Relaxed structures from a DFT study of a Ga dangling bond (backed by two As and one O) near the interface of Al2O3 on Ga-terminated GaAs(001)

They can include metastable forms and reference structures, such as a clean host or a free molecule. Learned potentials proposed many of the starting structures, and made any amorphous part.

A periodic cell (Al112As96Ga112H3O190, charge -1), relaxed in HSE06:
513
Lattice="11.3358 11.3358 0 -11.3358 11.3358 0 -0.0466 0.1965 31.2178" pbc="T T T"
O 1.78 4.132 0.228
Ga -2.671 8.689 0.154
Ga 8.715 8.732 0.178
Ga 2.571 8.821 0.232
Ga -8.798 8.855 0.181
O 1.747 15.421 0.233
Ga 0.135 11.252 0.322
Ga -3.167 14.083 0.259
Ga 8.182 14.071 0.257
Ga -5.536 16.832 0.334
Ga 5.808 16.83 0.325
Ga -6.087 11.808 0.488
Ga 5.274 11.809 0.486
Ga 2.822 2.89 1.002
Ga 2.871 14.241 0.971
As -1.512 4.286 1.397
As -1.519 15.636 1.381
As 1.257 7.148 1.471
As -4.274 7.268 1.487
As 7.077 7.269 1.472
As 1.253 18.513 1.466
As -1.445 10.049 1.74
As -7.27 10.069 1.697
As 4.104 10.055 1.703
As 9.952 10.141 1.69
As 1.278 1.298 1.831
As 1.345 12.673 1.917
As -4.378 12.802 1.871
As 6.973 12.791 1.878
As 4.363 4.427 1.953
As 4.371 15.78 1.961
Ga -2.872 5.738 2.913
Ga -2.876 17.085 2.916
Ga -0.077 2.933 2.98
Ga 2.695 5.837 3.033
Ga -5.751 8.624 2.98
Ga 5.618 8.595 2.995
Ga -0.119 14.309 2.985
Ga 2.677 17.195 3.015
Ga -0.071 19.914 3.016
Ga -0.037 8.528 3.053
Ga 8.464 11.33 3.173
Ga -2.894 11.381 3.187
Ga 2.793 11.348 3.298
Ga -8.591 11.405 3.263
Ga -5.64 14.305 3.335
Ga 5.707 14.297 3.324
As -1.487 7.123 4.447
As 1.326 15.692 4.444
As -1.481 18.47 4.436
As -1.499 1.554 4.491
As 1.323 4.354 4.453
As -7.181 7.233 4.451
As 4.161 7.226 4.458
As -4.346 9.959 4.523
As 6.99 9.955 4.535
As -1.492 12.898 4.501
As -4.199 4.432 4.568
As 1.326 9.922 4.583
As -7.132 12.847 4.614
As 4.207 12.847 4.617
As -4.197 15.77 4.568
As 1.321 21.273 4.562
Ga 2.738 2.954 5.932
Ga -5.75 5.808 5.88
Ga -0.064 5.751 5.908
Ga 5.591 5.803 5.891
Ga -2.897 8.538 5.901
Ga 8.443 8.532 5.902
Ga -0.078 11.436 5.906
Ga 11.255 11.437 5.894
Ga 2.733 14.29 5.93
Ga -0.073 17.093 5.898
Ga -2.854 2.943 5.965
Ga -8.56 8.592 5.96
Ga 2.789 8.574 5.978
Ga -5.712 11.417 5.979
Ga 5.626 11.408 5.985
Ga -2.861 14.288 5.974
As 1.336 1.502 7.346
As 4.191 4.369 7.324
As -1.487 9.998 7.315
As 9.85 9.998 7.312
As 4.189 15.706 7.318
As 1.35 18.498 7.349
As -1.455 4.35 7.378
As -4.332 7.172 7.356
As 1.35 7.16 7.361
As 7.007 7.171 7.362
As -7.147 10.007 7.379
As 4.188 10.007 7.389
As 1.338 12.838 7.351
As -4.292 12.86 7.368
As 7.042 12.861 7.365
As -1.451 15.688 7.38
Ga 8.463 11.417 8.748
Ga -0.066 2.911 8.78
Ga -2.909 5.747 8.771
Ga 2.787 5.766 8.766
Ga -5.727 8.599 8.787
Ga -0.061 8.607 8.764
Ga 5.612 8.596 8.793
Ga -8.572 11.428 8.777
Ga -2.873 11.42 8.752
Ga 2.763 11.426 8.785
Ga -0.068 14.248 8.784
Ga -5.741 14.278 8.76
Ga 5.593 14.278 8.756
Ga -2.908 17.082 8.775
Ga 2.783 17.105 8.758
Ga -0.062 19.942 8.758
As 1.368 4.336 10.153
As -1.498 7.189 10.172
As 4.178 7.195 10.209
As -4.289 10.024 10.173
As 1.355 10.007 10.225
As 7.048 10.025 10.175
As -7.143 12.844 10.181
As -1.478 12.817 10.209
As 4.193 12.846 10.182
As 9.857 12.818 10.205
As -4.322 15.671 10.214
As 1.369 15.674 10.151
As 7.012 15.672 10.21
As -1.495 18.525 10.172
As 4.177 18.531 10.204
As 1.357 21.342 10.218
Ga -0.043 5.769 11.54
Ga -0.042 17.106 11.54
Ga 2.751 2.917 11.572
Ga -5.729 5.794 11.613
Ga 5.609 5.793 11.616
Ga -2.901 8.607 11.608
Ga 8.437 8.607 11.607
Ga -5.699 11.43 11.588
Ga 5.637 11.431 11.589
Ga 11.288 11.433 11.647
Ga -2.931 14.203 11.625
Ga 8.404 14.203 11.621
Ga 2.75 14.255 11.573
Ga 2.772 8.594 11.675
Ga -0.049 11.433 11.653
Ga 2.772 19.931 11.671
As -1.441 4.316 12.921
As -1.439 15.652 12.921
As 4.146 4.351 12.955
As 1.326 7.128 13.047
As -4.352 7.257 13.046
As 6.986 7.258 13.046
As -7.082 10.039 13.036
As 4.254 10.04 13.037
As 4.146 15.689 12.955
As 1.328 18.465 13.046
As 1.377 1.533 13.055
As -1.46 9.977 13.053
As 9.878 9.978 13.051
As -4.344 12.8 13.104
As 6.992 12.802 13.103
As 1.377 12.871 13.057
Ga -2.848 5.763 14.245
Ga -2.847 17.098 14.245
Ga -0.061 2.986 14.438
Ga -8.452 11.496 14.439
Ga 2.884 11.496 14.441
Ga -5.851 14.288 14.405
Ga -0.06 14.323 14.44
Ga 5.485 14.29 14.404
Ga 2.777 5.709 14.45
Ga -0.029 8.587 14.496
Ga -2.901 11.319 14.495
Ga 8.436 11.32 14.492
Ga 2.778 17.046 14.451
Ga -0.028 19.924 14.495
Ga -5.789 8.62 14.589
Ga 5.548 8.62 14.589
As -4.35 4.449 15.583
As -4.349 15.784 15.583
As -1.498 7.048 15.831
As -9.753 9.957 15.784
As 1.582 9.958 15.785
As -1.465 12.83 15.803
As 9.871 12.83 15.802
As -1.496 18.384 15.83
As 4.001 7.213 15.893
As 4.001 18.549 15.895
As 1.359 4.316 15.959
As -7.224 12.987 15.996
As 4.113 12.989 15.996
As 1.36 15.652 15.96
As -4.25 9.957 16.085
As 7.087 9.958 16.083
Ga -3.119 14.23 16.897
Ga 8.217 14.231 16.896
Ga -5.721 5.834 17.046
Ga 5.615 5.834 17.044
Ga -11.109 11.528 16.977
Ga 0.226 11.528 16.978
Ga -5.523 11.738 17.23
Ga 5.815 11.738 17.227
Ga 0.162 5.979 17.332
Ga -3.134 8.027 17.348
Ga 0.163 17.315 17.332
Ga -3.134 19.363 17.346
Ga 2.378 2.724 17.612
Ga 2.378 14.06 17.613
Ga 2.641 8.589 17.699
Ga 2.643 19.926 17.7
O 0.901 7.683 17.915
O -4.341 13.115 17.896
O 6.994 13.117 17.894
O 0.903 19.018 17.915
O -4.674 7.167 17.961
O 6.661 7.168 17.958
H -6.318 16.104 18.043
H 5.017 16.104 18.044
O -10.043 12.57 18.19
O 1.293 12.57 18.191
O -0.163 10.41 18.436
O -0.162 21.745 18.433
O -2.629 3.687 18.464
O -2.629 15.022 18.465
O -7.025 8.392 18.655
O 4.31 8.39 18.652
O -6.537 11.227 18.7
O 4.799 11.226 18.695
Al -0.235 8.705 18.817
Al -0.235 20.04 18.815
O -0.082 5.078 18.927
O -1.913 8.015 18.864
O -0.082 16.413 18.928
O -1.912 19.35 18.862
O 2.825 3.883 19.01
O 2.824 15.22 19.011
O -9.01 9.983 19.221
O 2.326 9.983 19.22
Al 5.813 7.616 19.548
Al -3.789 13.772 19.505
Al 7.546 13.774 19.504
Al -5.524 7.618 19.551
Al -10.213 11.29 19.557
Al 1.123 11.29 19.558
Al -1.31 3.876 19.689
Al -1.309 15.21 19.689
Al -7.307 9.749 19.798
Al 4.029 9.748 19.795
Al 1.378 4.751 20.133
Al -6.122 12.121 20.117
Al 5.214 12.121 20.112
O -4.951 15.114 20.082
O 6.384 15.116 20.083
Al -6.955 15.38 20.089
Al 4.382 15.381 20.088
Al 1.378 16.087 20.134
O 4.921 6.055 20.23
O 4.921 17.392 20.231
O -2.205 2.307 20.319
O 1.884 6.593 20.293
O -4.413 12.089 20.326
O 6.923 12.089 20.322
O -2.203 13.64 20.319
O 1.884 17.929 20.295
O 0.339 3.169 20.356
O -3.995 6.91 20.406
O -5.265 9.306 20.448
O 6.071 9.304 20.444
O 0.34 14.504 20.356
O -3.993 18.243 20.402
Al -2.457 7.692 20.583
O -0.021 8.595 20.591
Al -2.456 19.026 20.581
O -0.021 19.93 20.589
O -6.983 13.563 20.695
O 4.353 13.563 20.691
Al -4.111 5.2 20.813
O -0.436 11.279 20.782
O 10.899 11.279 20.778
Al -4.108 16.533 20.812
O -2.297 4.916 20.863
O -2.296 16.248 20.864
Al 3.468 6.69 21.049
O -9.478 12.22 21.003
O 1.858 12.22 21.003
O -2.599 9.37 21.112
O 8.737 9.369 21.109
Al 3.468 18.027 21.052
O -7.496 8.441 21.169
O 3.839 8.44 21.166
Al -4.005 10.501 21.213
Al 7.33 10.5 21.209
O -7.054 11.016 21.189
O 4.281 11.016 21.184
O 3.083 4.652 21.283
O 3.085 15.987 21.284
Al 0.573 7.072 21.414
Al -1.597 12.458 21.36
Al 9.738 12.458 21.357
Al 0.572 18.407 21.414
O 0.299 5.295 21.648
Al -0.932 9.798 21.595
O 0.301 16.629 21.65
Al -0.932 21.133 21.59
Al 0.898 2.204 21.672
Al 0.898 13.54 21.673
Al -7.948 12.519 21.827
Al 3.39 12.518 21.822
O -1.449 7.14 22.049
O -1.448 18.473 22.046
O -2.768 11.575 22.232
O 8.565 11.575 22.228
Al -6.311 9.267 22.257
Al 5.027 9.265 22.252
Al -1.349 5.266 22.393
Al -1.348 16.6 22.393
O -4.58 5.204 22.529
O -4.579 16.537 22.528
O -0.569 1.843 22.62
O -0.567 13.18 22.623
O 2.167 2.735 22.819
O -4.862 10.323 22.848
O 6.471 10.323 22.843
O 2.166 14.071 22.82
O 3.549 6.552 22.918
O 3.547 17.89 22.921
Al 2.986 4.477 23.04
O 1.054 7.682 23.018
O -5.294 7.871 23.044
O 6.042 7.868 23.038
Al 2.986 15.812 23.04
O 1.053 19.016 23.017
O -2.316 3.855 23.312
Al -5.945 6.184 23.335
Al 5.392 6.182 23.331
O -0.582 9.685 23.326
O -4.661 13.443 23.273
O 6.671 13.446 23.268
O -2.315 15.188 23.313
O -0.58 21.018 23.319
O -7.347 12.186 23.462
O 3.988 12.185 23.458
Al -4.105 15.128 23.514
Al 7.229 15.13 23.515
O -7.613 9.403 23.606
O 3.726 9.401 23.601
O -6.702 15.71 23.625
O 4.633 15.713 23.628
Al -0.683 7.621 23.828
Al 2.649 7.918 23.797
Al -3.672 11.679 23.763
Al 7.661 11.678 23.759
Al -0.685 18.958 23.827
Al 2.645 19.255 23.8
Al -1.497 2.457 24
O -0.703 5.826 24.021
Al -1.495 13.793 24.002
O -0.703 17.161 24.022
Al -4.197 8.86 24.098
Al 7.14 8.855 24.093
O -9.845 12.013 24.275
O 1.491 12.014 24.276
Al -5.997 12.944 24.287
Al 5.337 12.947 24.282
Al 0.383 10.658 24.477
Al -8.256 10.893 24.462
Al 3.083 10.891 24.455
Al 0.38 21.993 24.473
Al 1.539 2.566 24.611
O 2.025 4.439 24.554
O -3.085 10.185 24.571
O 8.245 10.183 24.565
Al 1.537 13.901 24.613
O 2.028 15.769 24.558
O -2.557 7.809 24.686
O -2.561 19.142 24.677
O -2.569 12.725 24.839
O 8.759 12.729 24.833
O -0.177 3.084 24.95
O 1.768 9.682 25.011
O -0.176 14.42 24.955
O 1.764 21.018 25.017
O -6.028 6.284 25.085
O 5.31 6.283 25.08
O -4.907 11.826 25.213
O 6.425 11.828 25.21
O -4.511 15.547 25.16
O 6.822 15.547 25.161
Al -0.462 4.803 25.392
Al -6.316 15.788 25.413
Al 5.016 15.789 25.417
Al -0.463 16.14 25.395
O 2.324 7.179 25.469
Al -1.85 9.377 25.507
O -6.648 13.979 25.523
O 4.678 13.98 25.517
O 2.317 18.514 25.469
Al -1.858 20.712 25.506
O -0.311 8.172 25.567
O -5.217 8.954 25.63
O 6.115 8.952 25.623
O -0.316 19.509 25.565
O -0.723 10.77 25.828
O -0.741 22.114 25.808
O -7.34 11.395 25.934
O 3.993 11.393 25.929
Al 2.245 5.455 26.018
Al 2.245 16.793 26.015
Al 1.337 8.459 26.23
Al 1.331 19.795 26.237
O -1.94 5.132 26.322
Al -5.473 7.33 26.348
Al 5.862 7.33 26.343
O -1.94 16.463 26.325
O 2.034 2.307 26.365
Al -5.68 10.524 26.382
Al 5.654 10.521 26.374
Al -3.536 12.478 26.42
Al 7.796 12.482 26.416
O 2.025 13.627 26.372
Al -2.369 7.092 26.502
Al -2.375 18.428 26.501
O 3.76 4.866 26.63
Al -7.63 13.064 26.607
Al 3.703 13.059 26.6
O 3.756 16.202 26.638
Al -3.722 4.566 26.72
O 0.625 5.231 26.726
Al -3.725 15.901 26.722
O 0.627 16.563 26.729
O -3.989 6.501 26.82
O -3.994 17.831 26.817
O -3.414 14.109 27.034
O 7.926 14.111 27.031
O -2.452 8.902 27.099
O -2.477 20.227 27.087
Al 10.546 11.094 27.539
O -6.712 7.232 27.588
O 4.621 7.239 27.583
Al -0.796 11.079 27.558
O -4.637 11.486 27.606
O 6.687 11.486 27.607
O 2.087 9.016 27.748
O 2.106 20.334 27.749
Al 0.866 2.294 27.768
O -6.5 9.839 27.85
O 4.826 9.839 27.843
O -2.251 12.022 27.797
O 9.079 12.021 27.784
Al 0.859 13.629 27.773
O -5.297 15.861 27.783
O 6.044 15.858 27.784
O -0.66 3.158 27.972
O -1.382 6.91 27.989
O -10.612 11.879 27.964
O 0.697 11.886 28.022
O -0.663 14.495 27.989
O -1.391 18.246 27.988
Al -0.933 5.165 28.086
Al -0.937 16.507 28.091
O -6.996 13.004 28.223
O 4.35 13.007 28.213
Al 4.494 5.542 28.25
Al 4.505 16.873 28.257
Al -2.315 2.641 28.418
Al -7.578 8.533 28.401
Al 3.743 8.536 28.387
Al -2.324 13.983 28.421
O -0.323 21.01 28.436
O -0.323 9.692 28.51
O -2.72 4.508 28.716
O -2.729 15.846 28.718
Al -1.672 8.538 28.764
Al -6.523 11.307 28.784
Al 4.832 11.311 28.771
Al -1.682 19.883 28.756
Al -9.914 10.331 28.897
Al 1.427 10.349 28.918
O 2.982 5.427 29.043
O 1.87 2.845 29.103
O 1.863 14.169 29.111
O 3.017 16.718 29.086
Al -3.649 11.452 29.218
Al 7.703 11.451 29.214
Al -4.393 4.838 29.28
O -8.314 11.281 29.287
O 3.023 11.29 29.282
Al -4.405 16.184 29.279
Al -8.217 13.04 29.545
Al 3.136 13.049 29.527
O 0.085 5.329 29.577
O 0.092 16.673 29.577
O -5.663 6.002 29.729
O 5.648 5.997 29.732
O -2.91 9.841 29.711
O 8.431 9.837 29.698
Al 1.715 4.585 29.771
Al 1.71 15.911 29.78
O -3.044 13.183 29.873
O 8.274 13.186 29.86
O -7.778 8.472 30.079
O 3.509 8.491 30.061
O 6.012 11.445 30.078
O -5.328 11.452 30.08
H -0.561 12.3 30.408
O -1.553 7.717 30.463
O -1.55 19.064 30.458
O 1.14 21.427 30.637
O 1.178 10.147 30.701
O -4.416 15.568 30.917
O 6.926 15.561 30.92
O 3.939 13.301 31.048
Ga -0.129 0.346 31.064
Ga -0.482 6.241 31.136
O -7.404 13.307 31.056
Ga -0.468 17.612 31.131
